Relaxed structures: GaAs/In0.125Al0.4375Ga0.4375P on GaAs(001)

Each layer is strained to the substrate's lattice, and an alloy is one quasirandom cell.

A superlattice of the two layers (Al12As24Ga33In3P24), relaxed in r2SCAN:
96
Lattice="7.9917 0 0 0 7.9917 0 0 0 33.0256" pbc="T T T"
Ga 3.999 3.998 0.742
Ga 7.989 3.998 0.695
Ga 3.999 7.987 0.702
Ga 7.989 7.988 0.692
As 1.987 3.997 2.125
As 6.005 4 2.133
As 1.996 7.989 2.111
As 5.997 7.986 2.118
Ga 1.995 1.995 3.528
Ga 5.998 1.994 3.532
Ga 1.995 5.996 3.532
Ga 5.998 5.995 3.54
As 0.001 1.995 4.947
As 3.995 1.997 4.941
As 3.995 5.994 4.945
As 0.003 5.996 4.951
Ga 0.001 0.001 6.359
Ga 3.996 0 6.358
Ga 0.002 3.995 6.36
Ga 3.996 3.995 6.359
As 1.997 0 7.77
As 5.997 0 7.768
As 1.998 3.995 7.775
As 5.995 3.996 7.773
Ga 1.996 1.995 9.184
Ga 5.998 1.995 9.184
Ga 1.995 5.997 9.185
Ga 5.998 5.997 9.184
As 0.001 1.996 10.606
As 3.996 1.988 10.589
As 0.001 5.996 10.607
As 3.996 6.004 10.59
Ga 0.001 0.001 12.029
Ga 3.996 0.001 12.019
Ga 0.001 3.995 12.02
Ga 3.996 3.996 11.978
As 2.003 0.002 13.443
As 5.99 0.003 13.44
As 2.023 3.995 13.407
As 5.97 3.995 13.404
Ga 2.021 2.013 14.842
Ga 5.971 2.014 14.84
Ga 2.021 5.98 14.838
Ga 5.972 5.98 14.832
As -0.001 2.099 16.204
As 7.989 5.895 16.194
As 3.996 2.002 16.299
As 4 5.991 16.289
Al 4 4.002 17.722
Al 7.99 4.003 17.715
Ga 3.998 7.986 17.718
In 7.986 7.988 17.701
P 1.998 4.007 19.036
P 5.996 4 19.054
P 2.09 7.983 19.112
P 5.898 7.99 19.134
Al 2.013 2.01 20.363
Al 5.979 2.01 20.398
Ga 2.016 5.986 20.405
Al 5.981 5.984 20.407
P 0.021 1.997 21.67
P 3.975 2.011 21.692
P 0.004 5.996 21.714
P 3.995 5.983 21.735
Ga 0.018 0.017 23.021
Ga 3.977 0.019 23.024
Al 0.019 3.978 23.015
Ga 3.976 3.98 23.022
P 5.993 0.093 24.304
P 5.985 3.898 24.275
P 1.998 0.001 24.382
P 2.011 3.996 24.359
Ga 2.012 2.011 25.696
Al 5.975 2.011 25.692
Ga 2.015 5.981 25.702
In 5.975 5.98 25.703
P 7.989 2.095 26.976
P 3.991 1.996 27.06
P 0.1 5.9 27.069
P 3.896 5.995 27.148
In 0.015 0.024 28.433
Ga 3.968 0.016 28.433
Al 0.023 3.976 28.42
Al 3.972 3.978 28.424
P 5.992 3.991 29.726
P 5.889 0.001 29.825
P 1.999 3.971 29.771
P 2.092 0.018 29.866
Al 2.018 2.016 31.139
Al 5.972 2.016 31.092
Ga 2.017 5.973 31.101
Al 5.973 5.972 31.082
P 4.006 2.019 32.442
P 7.98 1.997 32.397
P 4 5.97 32.429
P 7.987 5.992 32.386
